Relaxed surfaces of ScNiGa5 (P4/mmm)

Miller indices refer to the conventional cell with roughly a = 4.1 Å, c = 6.6 Å. A slab's termination, or an adsorbate's site, needn't be the most stable one. Unless it was free, the lattice is the bulk crystal's, which may come from another functional.

A (112) slab (25 Ga, 5 Ni and 5 Sc atoms), relaxed in r2SCAN:
35
Lattice="5.851 0 0 0 8.7572 0 0 0 24.0399" pbc="T T F"
Ga 1.435 2.289 7.284
Ga 4.416 2.289 7.284
Ga 2.925 4.845 7.5
Ga 1.45 7.293 7.635
Ga 4.401 7.293 7.635
Sc 0 4.789 7.726
Ni 2.925 0.48 7.786
Ga 1.426 0.394 9.575
Ga 4.425 0.394 9.575
Ga 0 2.869 9.814
Sc 2.925 2.844 9.915
Ni 0 7.214 9.888
Ga 1.529 5.345 9.988
Ga 4.322 5.345 9.988
Ga 1.445 7.232 11.813
Ga 4.406 7.232 11.813
Sc 0 0.939 12.02
Ga 2.925 0.939 12.02
Ni 2.925 5.317 12.02
Ga 1.445 3.402 12.227
Ga 4.406 3.402 12.227
Ga 1.529 5.29 14.052
Ga 4.322 5.29 14.052
Sc 2.925 7.791 14.124
Ni 0 3.421 14.152
Ga 0 7.766 14.226
Ga 1.426 1.483 14.465
Ga 4.425 1.483 14.465
Ni 2.925 1.397 16.254
Sc 0 5.846 16.314
Ga 1.45 3.341 16.405
Ga 4.401 3.341 16.405
Ga 2.925 5.789 16.539
Ga 1.435 8.346 16.756
Ga 4.416 8.346 16.756

A (100) slab (20 Ga, 4 Ni and 4 Sc atoms), relaxed in r2SCAN with the first 14 atoms held:
28
Lattice="4.1373 0 0 0 6.5157 0 0 0 29.3804" pbc="T T F"
Sc 0 0 11.587
Ga 2.069 1.953 11.587
Ni 0 3.258 11.587
Ga 2.069 4.563 11.587
Ga 2.069 0 13.656
Ga 0 1.953 13.656
Ga 0 4.563 13.656
Sc 0 0 15.725
Ga 2.069 1.953 15.725
Ni 0 3.258 15.725
Ga 2.069 4.563 15.725
Ga 2.069 0 17.793
Ga 0 1.953 17.793
Ga 0 4.563 17.793
Ga 2.069 1.968 7.289
Ga 2.069 4.548 7.289
Sc 0 0 7.515
Ni 0 3.258 7.552
Ga 2.069 0 9.486
Ga 0 1.95 9.508
Ga 0 4.566 9.508
Sc 0 0 19.762
Ni 0 3.258 19.851
Ga 2.069 1.944 20.006
Ga 2.069 4.571 20.006
Ga 2.069 0 22.098
Ga 0 1.937 22.087
Ga 0 4.578 22.087

A (113) slab (60 Ga, 12 Ni and 12 Sc atoms), relaxed in r2SCAN:
84
Lattice="5.851 0 0 0 21.8614 0 0 0 25.3631" pbc="T T F"
Ga 2.925 0.238 7.485
Sc 0 0.138 7.627
Ga 1.455 2.501 8.027
Ga 4.396 2.501 8.027
Ga 1.3 13.319 8.206
Ga 4.551 13.319 8.206
Ga 1.54 17.176 8.272
Ga 4.311 17.176 8.272
Ga 1.452 6.168 8.373
Ga 4.399 6.168 8.373
Ni 0 15.359 8.501
Ni 2.925 4.349 8.571
Ga 0 19.488 9.007
Ga 2.925 8.597 9.061
Sc 2.925 19.554 9.129
Sc 0 8.441 9.283
Ga 1.403 10.865 9.551
Ga 4.448 10.865 9.551
Ga 1.52 0.064 9.899
Ga 4.331 0.064 9.899
Ni 2.925 12.798 9.897
Ni 0 1.92 10.2
Ga 1.543 14.876 10.218
Ga 4.308 14.876 10.218
Ga 1.429 3.883 10.285
Ga 4.422 3.883 10.285
Sc 0 17.177 10.888
Ga 2.925 17.262 10.897
Ga 0 6.225 11.019
Sc 2.925 6.199 11.16
Ga 1.525 8.591 11.628
Ga 4.326 8.591 11.628
Ga 1.417 19.565 11.56
Ga 4.434 19.565 11.56
Ni 0 10.46 11.741
Ga 1.492 12.353 11.801
Ga 4.359 12.353 11.801
Ni 2.925 21.44 11.869
Ga 1.469 1.527 12.061
Ga 4.382 1.527 12.061
Ga 0 14.82 12.582
Sc 2.925 14.796 12.627
Sc 0 3.903 12.736
Ga 2.925 3.878 12.781
Ga 1.457 17.172 13.302
Ga 4.394 17.172 13.302
Ni 0 19.12 13.494
Ga 1.434 6.345 13.562
Ga 4.417 6.345 13.562
Ni 2.925 8.239 13.622
Ga 1.4 10.108 13.735
Ga 4.45 10.108 13.735
Ga 1.509 20.995 13.803
Ga 4.342 20.995 13.803
Sc 0 12.499 14.204
Ga 2.925 12.473 14.344
Ga 0 1.436 14.466
Sc 2.925 1.522 14.475
Ga 1.383 3.822 15.145
Ga 4.468 3.822 15.145
Ga 1.497 14.816 15.078
Ga 4.354 14.816 15.078
Ni 2.925 16.778 15.163
Ni 0 5.901 15.466
Ga 1.405 18.635 15.464
Ga 4.446 18.635 15.464
Ga 1.523 7.834 15.812
Ga 4.328 7.834 15.812
Sc 2.925 10.257 16.08
Sc 0 21.006 16.234
Ga 0 10.101 16.303
Ga 2.925 21.072 16.356
Ni 0 14.349 16.792
Ni 2.925 3.34 16.862
Ga 1.473 12.531 16.99
Ga 4.378 12.531 16.99
Ga 1.385 1.523 17.091
Ga 4.466 1.523 17.091
Ga 1.626 5.379 17.157
Ga 4.225 5.379 17.157
Ga 1.471 16.198 17.336
Ga 4.38 16.198 17.336
Sc 2.925 18.561 17.736
Ga 0 18.46 17.878

A (102) slab (40 Ga, 8 Ni and 8 Sc atoms), relaxed in r2SCAN:
56
Lattice="8.2745 0 0 0 10.5319 0 0 0 25.1382" pbc="T T F"
Ga 2.069 8.948 7.543
Ga 2.069 1.106 7.991
Ga 6.206 1.151 8.017
Ga 4.146 4.446 8.302
Ga 8.266 4.446 8.302
Ga 4.176 10.119 8.718
Ga 8.235 10.119 8.718
Ni 4.146 2.096 8.842
Ni 8.266 2.096 8.842
Sc 0.129 7.252 8.751
Sc 4.009 7.252 8.751
Ga 2.069 2.989 9.698
Ga 6.206 3.029 9.753
Ga 6.206 5.712 9.895
Ga 2.069 5.636 10.022
Ga 6.206 8.562 9.989
Ga 2.069 8.546 10.235
Ga 0.013 1.136 10.971
Ga 4.124 1.136 10.971
Ni 4.158 9.244 11.261
Ni 8.254 9.244 11.261
Sc 0.012 4.015 11.408
Sc 4.125 4.015 11.408
Ga 4.161 6.853 11.528
Ga 8.25 6.853 11.528
Ga 2.069 10.033 12.304
Ga 6.206 9.986 12.27
Ga 2.069 2.388 12.586
Ga 6.206 2.424 12.552
Ga 6.206 5.31 12.834
Ga 2.069 5.357 12.868
Ga 0.024 8.491 13.61
Ga 4.113 8.491 13.61
Sc 4.15 0.797 13.73
Sc 8.262 0.797 13.73
Ni 0.021 6.1 13.877
Ni 4.117 6.1 13.877
Ga 4.151 3.675 14.167
Ga 8.261 3.675 14.167
Ga 6.206 6.797 14.903
Ga 2.069 6.782 15.149
Ga 6.206 9.707 15.116
Ga 2.069 9.631 15.243
Ga 2.069 1.782 15.385
Ga 6.206 1.823 15.44
Ni 0.009 2.716 16.297
Ni 4.128 2.716 16.297
Ga 0.039 5.224 16.42
Ga 4.098 5.224 16.42
Sc 4.266 8.091 16.388
Sc 8.146 8.091 16.388
Ga 0.009 0.365 16.836
Ga 4.128 0.365 16.836
Ga 2.069 3.661 17.122
Ga 6.206 3.706 17.147
Ga 6.206 6.396 17.595
